Relaxed point defects in CdAl2O4 (Pnma)

Each is one defect in a periodic cell, named by the atoms that it adds and removes. Nearby atoms may have rearranged, and its site needn't be the most stable one. Unless it was free, the lattice is the bulk crystal's, which may come from another functional.

One interstitial F atom (Al32Cd16FO64, charge -1), relaxed in r2SCAN:
113
Lattice="-8.91 -5.7049 0 8.91 -5.7049 0 0 -5.7049 10.3525" pbc="T T T"
O 5.451 -7.832 0.213
O -3.433 -4.983 0.15
O 5.438 -5.035 0.242
O -3.573 -8.075 0.444
O -0.712 -5.007 0.716
O -0.644 -10.734 0.766
O -0.681 -2.146 0.759
O -0.503 -7.97 0.897
Al -5.229 -7.876 1.111
Al 3.735 -7.858 1.094
Al -5.151 -5.014 1.059
Al 3.686 -5.011 1.088
Al 0.633 -9.328 1.234
Al -8.352 -6.454 1.185
Al 0.53 -6.442 1.18
Al 0.521 -3.602 1.153
O 1.852 -10.733 1.584
O 1.891 -7.864 1.628
Cd -2.33 -6.474 1.643
Cd 6.612 -6.443 1.637
O 1.773 -5.032 1.557
Cd -2.298 -3.596 1.603
O 1.801 -2.161 1.564
Cd -2.241 -9.319 1.66
O 4.276 -9.29 2.242
O -4.831 -9.318 2.305
O -4.693 -6.406 2.261
O 4.218 -6.424 2.255
O -0.205 -12.134 2.951
O -0.174 -9.305 2.996
O -0.25 -6.411 2.974
O -0.239 -3.572 2.964
O -2.645 -10.678 3.647
Cd 2.211 -9.261 3.594
O -2.647 -7.846 3.632
O 6.284 -7.829 3.628
Cd -6.733 -6.407 3.576
Cd 2.157 -6.408 3.568
O -2.626 -4.986 3.643
Cd 2.118 -3.561 3.579
Al 5.038 -9.261 4.038
Al -3.963 -9.248 3.998
Al -3.897 -6.398 4.04
Al 4.987 -6.415 4.027
Al -0.657 -10.706 4.101
Al -0.714 -7.836 4.121
Al 8.183 -7.839 4.125
Al -0.742 -4.987 4.137
O 3.81 -10.673 4.482
O 3.797 -7.855 4.456
O -5.147 -7.794 4.452
O 3.753 -4.992 4.474
O 1.053 -10.687 4.984
O -7.898 -7.838 5.004
O 1.035 -7.817 4.99
O 0.998 -4.984 5.002
O -0.951 -12.11 5.343
O 7.918 -9.253 5.396
O -0.932 -9.224 5.356
O -0.993 -6.412 5.398
O -3.808 -12.114 5.907
O -3.828 -9.208 5.882
O 5.177 -9.238 5.939
O -3.752 -6.397 5.932
Al 0.761 -12.104 6.267
Al -8.166 -9.259 6.268
Al 0.801 -9.244 6.257
Al -5.01 -7.81 6.346
Al 0.754 -6.41 6.263
Al -5.051 -10.674 6.357
Al 3.944 -10.671 6.377
Al 3.945 -7.826 6.361
Cd -2.223 -10.544 6.453
O 2.669 -12.107 6.749
O -6.29 -9.232 6.73
O 2.7 -9.234 6.747
Cd 6.774 -10.644 6.837
Cd -2.139 -7.798 6.839
O 2.646 -6.418 6.751
Cd -2.103 -13.459 6.851
O 0.376 -10.653 7.396
O 0.272 -7.828 7.417
O 0.256 -4.992 7.429
O 0.245 -13.552 7.45
O -4.372 -10.613 8.122
O -4.231 -7.811 8.135
O -1.962 -11.586 8.164
O 4.711 -10.68 8.157
O 4.773 -7.824 8.192
Cd 2.313 -13.562 8.75
Cd -6.585 -10.727 8.772
Cd 2.265 -10.724 8.761
O -1.824 -9.126 8.816
Cd 2.325 -7.858 8.761
O -1.798 -6.397 8.82
O -1.768 -15.029 8.852
Al -0.618 -10.658 9.061
Al -3.601 -12.01 9.16
Al 8.385 -10.733 9.221
Al -0.541 -7.837 9.215
Al -0.477 -13.672 9.325
Al 5.189 -12.112 9.314
Al -3.719 -9.238 9.274
Al 5.188 -9.273 9.377
O 0.594 -12.157 9.618
O 0.651 -9.274 9.625
O 0.697 -6.441 9.647
O 0.742 -15.039 9.66
F -1.926 -12.751 9.84
O -5.402 -12.156 10.172
O 3.43 -12.139 10.175
O -5.449 -9.262 10.198
O 3.39 -9.333 10.157

One interstitial F atom (Al32Cd16FO64, charge +1), loosely relaxed in r2SCAN:
113
Lattice="-8.91 -5.7049 0 8.91 -5.7049 0 0 -5.7049 10.3525" pbc="T T T"
O -3.392 -7.84 0.156
O 5.459 -7.846 0.195
O -3.389 -4.975 0.164
O 5.477 -5.008 0.178
O -0.709 -10.594 0.718
O -0.699 -7.782 0.703
O -0.688 -4.993 0.707
O -0.686 -2.169 0.728
Al -5.033 -7.869 1.045
Al -5.028 -4.993 1.036
Al 3.724 -4.994 1.045
Al 0.474 -9.122 1.138
Al 3.698 -7.844 1.052
Al -8.7 -6.364 1.144
Al 0.562 -6.393 1.134
Al 0.5 -3.648 1.143
F 1.808 -10.378 1.514
O 1.797 -7.807 1.543
O 1.814 -5.019 1.531
O 2.022 -2.573 1.54
Cd -2.311 -9.256 1.635
Cd -2.264 -6.401 1.627
Cd -2.306 -3.549 1.634
Cd 6.471 -6.405 1.666
O -7.127 -6.875 1.755
O -4.59 -9.289 2.211
O 4.206 -9.274 2.227
O -4.579 -6.407 2.207
O 4.191 -6.417 2.231
O -0.434 -12.062 2.922
O -0.229 -9.235 2.935
O -0.233 -6.391 2.943
O -0.243 -3.54 2.931
Cd 2.138 -6.388 3.547
Cd 2.152 -9.207 3.605
O -2.619 -7.829 3.63
O 6.234 -7.835 3.632
O -2.63 -4.963 3.623
Cd 2.162 -3.569 3.624
O -2.671 -10.673 3.658
Cd 2.201 -12.07 3.785
Al -3.895 -9.262 4.021
Al 5.003 -9.25 4.024
Al -3.864 -6.407 4.005
Al 4.972 -6.4 4.044
Al -0.787 -10.663 4.118
Al -0.735 -7.812 4.118
Al 8.135 -7.815 4.106
Al -0.736 -4.966 4.113
O 3.791 -10.67 4.444
O -5.117 -7.84 4.43
O 3.759 -7.826 4.454
O 3.758 -4.978 4.452
O 0.971 -13.522 4.969
O 0.97 -10.662 4.973
O 0.999 -7.813 4.991
O 0.997 -4.968 4.988
O -1.014 -12.098 5.386
O -1.002 -9.239 5.374
O 7.905 -9.247 5.367
O -0.997 -6.391 5.377
O -3.794 -12.107 5.916
O -3.78 -9.256 5.91
O 5.129 -9.253 5.908
O -3.775 -6.407 5.893
Al -8.18 -9.247 6.247
Al 0.706 -12.1 6.262
Al 3.921 -10.679 6.348
Al 0.737 -9.24 6.257
Al -4.991 -7.833 6.339
Al 0.747 -6.393 6.253
Al -5.01 -10.678 6.352
Al 3.898 -7.829 6.355
O 2.641 -12.104 6.706
O 2.641 -9.258 6.738
O -6.271 -9.244 6.732
Cd -2.167 -13.533 6.774
Cd -2.169 -10.673 6.781
Cd 6.754 -10.681 6.772
Cd -2.154 -7.822 6.783
O 2.638 -6.396 6.764
O 0.241 -13.529 7.398
O 0.241 -10.67 7.399
O 0.255 -7.817 7.416
O 0.249 -4.966 7.409
O -4.215 -10.684 8.122
O 4.71 -10.697 8.106
O -4.213 -7.834 8.118
O 4.699 -7.833 8.115
Cd 2.31 -13.541 8.72
Cd 2.312 -10.683 8.727
O -1.804 -14.959 8.758
O -1.801 -12.102 8.754
Cd -6.611 -10.691 8.758
O -1.803 -9.249 8.769
Cd 2.306 -7.826 8.776
O -1.809 -6.406 8.78
Al 8.358 -10.656 9.148
Al -0.546 -13.515 9.152
Al -0.544 -10.681 9.156
Al -0.545 -7.834 9.16
Al -3.683 -12.116 9.251
Al 5.205 -12.118 9.273
Al -3.697 -9.256 9.265
Al 5.222 -9.275 9.254
O 0.678 -14.932 9.617
O 0.687 -12.101 9.595
O 0.681 -9.261 9.614
O 0.63 -6.374 9.653
O 3.46 -12.128 10.141
O 3.516 -9.279 10.124
O -5.413 -12.117 10.18
O -5.438 -9.289 10.16

One interstitial F atom (Al32Cd16FO64, atomic moments summing to 0.9 μB), loosely relaxed in r2SCAN:
113
Lattice="-8.91 -5.7049 0 8.91 -5.7049 0 0 -5.7049 10.3525" pbc="T T T"
O -3.492 -7.844 0.126
O 5.452 -7.844 0.183
O -3.487 -4.973 0.173
O 5.424 -5.009 0.173
O -0.66 -10.723 0.692
O -0.662 -7.845 0.699
O -0.657 -4.964 0.692
O -0.701 -2.14 0.708
Al 0.563 -9.262 1.147
Al -5.213 -7.843 1.072
Al 3.713 -7.844 1.057
Al -8.371 -6.425 1.143
Al 0.566 -6.426 1.148
Al -5.237 -4.983 1.057
Al 3.676 -4.999 1.058
Al 0.54 -3.557 1.143
Cd -2.233 -9.386 1.408
Cd -2.228 -6.298 1.399
O 1.777 -10.671 1.537
O 1.779 -5.017 1.538
O 1.772 -2.14 1.529
O 1.811 -7.845 1.563
Cd 6.593 -6.442 1.621
Cd -2.317 -3.539 1.621
O -4.848 -9.327 2.233
O 4.212 -9.262 2.223
O -4.855 -6.359 2.232
O 4.212 -6.426 2.223
F -3.09 -7.834 2.521
O -0.263 -12.119 2.928
O -0.267 -9.255 2.947
O -0.266 -6.435 2.947
O -0.263 -3.571 2.927
Cd 2.162 -9.28 3.547
Cd -6.761 -6.421 3.542
Cd 2.161 -6.41 3.548
Cd 2.15 -3.562 3.541
O -2.654 -10.668 3.614
O 6.262 -7.845 3.612
O -2.654 -5.025 3.612
Al -3.934 -9.308 4.046
Al 4.994 -9.272 4.012
Al -3.934 -6.385 4.042
Al 4.994 -6.419 4.012
Al -0.737 -10.692 4.105
Al 8.171 -7.845 4.098
Al -0.737 -4.997 4.105
Al -0.637 -7.845 4.16
O -2.538 -7.854 4.291
O -5.093 -7.846 4.445
O 3.775 -7.845 4.442
O 3.77 -10.677 4.463
O 3.77 -5.014 4.464
O 1.021 -10.709 4.959
O -7.904 -7.845 4.957
O 1.043 -7.845 4.984
O 1.022 -4.98 4.959
O -0.997 -12.125 5.359
O -0.936 -9.306 5.421
O 7.912 -9.27 5.359
O -0.936 -6.385 5.418
O -3.766 -12.129 5.903
O 5.144 -9.266 5.903
O -3.8 -6.387 5.948
O -3.801 -9.303 5.951
Al 0.746 -12.126 6.226
Al -8.164 -9.269 6.226
Al 0.77 -9.284 6.254
Al -5.003 -7.845 6.35
Al 3.911 -7.845 6.328
Al 0.769 -6.406 6.253
Al -5.007 -10.706 6.351
Al 3.904 -10.69 6.351
O 2.634 -12.13 6.733
O -6.277 -9.264 6.732
O 2.649 -9.274 6.73
O 2.648 -6.416 6.73
Cd -2.152 -13.55 6.78
Cd -2.153 -10.706 6.788
Cd 6.758 -10.689 6.787
Cd -2.148 -7.844 6.782
O 0.232 -13.549 7.384
O 0.266 -10.709 7.401
O 0.262 -7.845 7.399
O 0.265 -4.98 7.4
O -4.234 -10.703 8.123
O 4.677 -10.691 8.123
O -4.221 -7.844 8.122
O 4.671 -7.845 8.086
Cd 2.297 -13.549 8.723
Cd -6.613 -10.691 8.732
Cd 2.298 -10.703 8.732
Cd 2.295 -7.844 8.731
O -1.814 -14.982 8.783
O -1.814 -12.116 8.784
O -1.815 -9.272 8.766
O -1.815 -6.417 8.766
Al -0.538 -13.549 9.162
Al -0.529 -10.689 9.155
Al 8.379 -10.704 9.154
Al -0.548 -7.844 9.168
Al -3.761 -12.133 9.256
Al 5.184 -12.125 9.273
Al -3.727 -9.268 9.272
Al 5.151 -9.26 9.257
O 0.681 -14.974 9.604
O 0.682 -12.125 9.604
O 0.676 -9.263 9.599
O 0.675 -6.425 9.6
O -5.484 -12.116 10.135
O 3.427 -9.278 10.137
O 3.439 -12.133 10.152
O -5.472 -9.26 10.151
